Relaxed structures: Fm-3m TiN(100) on P213 RuSi(100)

5 cells of TiN(100) on 2 of RuSi(100), with [031] along [011]; the film is strained by −0.7% and −0.7% in the plane and +0.4% along its normal. The learned potential PET-MAD placed the film on the substrate, for up to three pairs of terminations. DFT then relaxed up to 6 Å on each side of the interface, with the rest of the substrate held and the rest of the film rigid, and the same atoms of each slab alone.

The interface (30 N, 40 Ru, 40 Si and 30 Ti atoms), relaxed in r2SCAN+rVV10:
140
Lattice="4.7012 4.7012 0 -4.7012 4.7012 0 0 0 48" pbc="T T F"
Ru 0.489 2.013 6.638
Ru 0.489 6.714 6.638
Si -1.817 2.802 6.67
Si -1.817 7.503 6.67
Si -4.279 4.338 7.366
Si 0.423 4.338 7.366
Ru -1.85 5.182 7.52
Ru 2.851 5.182 7.52
Si -0.424 1.938 8.86
Ru -2.861 2.915 8.853
Ru 1.84 2.915 8.853
Si -0.424 6.639 8.86
Si -2.748 5.135 9.733
Si 1.954 5.135 9.733
Ru -0.55 4.15 9.872
Ru -0.55 8.851 9.872
Ru 0.548 1.786 11.092
Ru 0.548 6.488 11.092
Si -1.935 2.766 11.244
Si 2.766 2.766 11.244
Si -4.288 4.288 12.064
Si 0.413 4.288 12.064
Ru -1.786 5.266 12.216
Ru 2.915 5.266 12.216
Ru -2.915 2.915 13.437
Ru 1.786 2.915 13.437
Si -0.413 1.938 13.589
Si -0.413 6.639 13.589
Si -2.763 5.114 14.415
Si 1.938 5.114 14.415
Ru -0.565 4.136 14.567
Ru 4.136 4.136 14.567
Ru 0.565 1.786 15.788
Ru 0.565 6.487 15.788
Si -1.938 2.763 15.94
Si 2.763 2.763 15.94
Si -4.288 4.288 16.765
Si 0.413 4.288 16.765
Ru -1.786 5.266 16.917
Ru 2.915 5.266 16.917
Ru -2.915 2.915 18.138
Ru 1.786 2.915 18.138
Si -0.413 1.938 18.29
Si -0.413 6.639 18.29
Si -2.763 5.114 19.116
Si 1.938 5.114 19.116
Ru -0.565 4.136 19.268
Ru 4.136 4.136 19.268
Ru 0.565 1.786 20.489
Ru 0.565 6.487 20.489
Si -1.938 2.763 20.641
Si 2.763 2.763 20.641
Si -4.288 4.288 21.466
Si 0.413 4.288 21.466
Ru -1.786 5.266 21.618
Ru 2.915 5.266 21.618
Ru -2.915 2.915 22.84
Ru 1.786 2.915 22.84
Si -0.413 1.938 22.992
Si -0.413 6.639 22.992
Si -2.764 5.112 23.82
Si 1.932 5.122 23.816
Ru -0.559 4.13 23.955
Ru 4.139 4.144 23.953
Ru 0.575 1.789 25.181
Ru 0.537 6.497 25.173
Si -1.982 2.81 25.344
Si -1.92 7.462 25.336
Si 0.452 4.267 26.14
Ru 2.889 5.304 26.232
Si 0.385 8.997 26.187
Ru -1.774 5.241 26.27
Ru 1.852 2.829 27.533
Ru 1.715 7.592 27.577
Si -0.376 1.914 27.673
Si -0.506 6.679 27.867
Si 1.651 5.244 28.259
Si -2.823 5.143 28.42
Ru -0.511 4.136 28.556
Ru 3.975 4.528 28.76
Ti -1.935 2.231 30.318
Ti 0.882 1.313 30.689
N -0.091 3.204 30.657
Ti 1.798 4.111 30.684
Ti -1.092 5.105 30.763
N 3.72 5.054 30.766
N 0.921 6.032 30.848
Ti 0.012 7.826 30.826
N -2.873 4.059 30.912
N -1.937 6.951 30.862
N 0.877 1.304 32.833
N 1.819 4.125 32.825
N -1.929 2.24 32.872
Ti -0.079 3.175 32.891
Ti -2.868 4.119 32.904
N -0.992 5.07 32.867
Ti 3.703 5.095 32.851
Ti 0.923 5.986 32.893
Ti -1.965 6.964 32.897
N -0.061 7.888 32.879
Ti 0.88 1.31 34.985
Ti -1.93 2.247 35.015
N -0.059 3.186 35.002
N -2.878 4.123 35.033
Ti 1.82 4.133 34.986
Ti -1 5.061 34.992
N 3.704 5.07 34.993
N 0.885 6.009 35.025
N -1.937 6.949 35.026
Ti -0.054 7.885 34.99
N 0.886 1.305 37.111
N -1.935 2.245 37.111
Ti -0.056 3.188 37.141
Ti -2.877 4.128 37.141
N 1.826 4.126 37.111
N -0.995 5.066 37.111
Ti 3.705 5.068 37.141
Ti 0.884 6.008 37.141
Ti -1.937 6.949 37.141
N -0.054 7.887 37.111
Ti 0.884 1.305 39.225
Ti -1.937 2.246 39.225
N -0.054 3.185 39.246
N -2.875 4.126 39.246
Ti 1.824 4.126 39.225
Ti -0.997 5.066 39.225
N 3.707 5.066 39.246
N 0.886 6.006 39.246
N -1.935 6.946 39.246
Ti -0.056 7.887 39.225
Ti -0.055 3.186 41.233
Ti -2.875 4.126 41.233
Ti 3.706 5.066 41.233
Ti 0.886 6.006 41.233
Ti -1.935 6.947 41.233
N 0.886 1.307 41.423
N -1.934 2.247 41.423
N 1.827 4.127 41.423
N -0.994 5.067 41.423
N -0.054 7.888 41.423

The strained slab of Fm-3m TiN(100) alone (30 N and 30 Ti atoms), relaxed in r2SCAN+rVV10:
60
Lattice="4.7012 4.7012 0 -4.7012 4.7012 0 0 0 24" pbc="T T F"
N -0.048 3.207 6.657
N -2.869 4.147 6.657
N 3.713 5.087 6.657
N 0.892 6.028 6.657
N -1.928 6.968 6.657
Ti 0.892 1.326 6.837
Ti -1.928 2.267 6.837
Ti 1.833 4.147 6.837
Ti -0.988 5.087 6.837
Ti -0.048 7.908 6.837
N 0.892 1.326 8.813
N -1.928 2.267 8.813
N 1.833 4.147 8.813
N -0.988 5.088 8.813
N -0.048 7.908 8.813
Ti -0.048 3.207 8.851
Ti -2.868 4.147 8.851
Ti 3.713 5.088 8.851
Ti 0.893 6.028 8.851
Ti -1.928 6.968 8.851
Ti 0.893 1.327 10.904
Ti -1.928 2.267 10.904
Ti 1.833 4.147 10.904
Ti -0.987 5.088 10.904
Ti -0.047 7.908 10.904
N -0.047 3.207 10.97
N -2.868 4.147 10.97
N 3.714 5.087 10.97
N 0.893 6.028 10.97
N -1.928 6.968 10.97
N 0.894 1.326 13.047
N -1.927 2.266 13.047
N 1.834 4.147 13.047
N -0.986 5.087 13.047
N -0.046 7.908 13.047
Ti -0.048 3.208 13.077
Ti -2.869 4.149 13.077
Ti 3.713 5.089 13.077
Ti 0.892 6.029 13.077
Ti -1.928 6.969 13.077
Ti 0.892 1.326 15.162
Ti -1.928 2.266 15.162
N -0.046 3.206 15.182
N -2.867 4.146 15.182
Ti 1.833 4.147 15.162
Ti -0.988 5.087 15.162
N 3.715 5.087 15.182
N 0.894 6.027 15.182
N -1.926 6.967 15.182
Ti -0.048 7.908 15.162
Ti -0.046 3.207 17.17
Ti -2.867 4.147 17.17
Ti 3.715 5.087 17.17
Ti 0.894 6.027 17.17
Ti -1.927 6.968 17.17
N 0.895 1.327 17.359
N -1.926 2.268 17.359
N 1.835 4.148 17.359
N -0.986 5.088 17.359
N -0.046 7.909 17.359
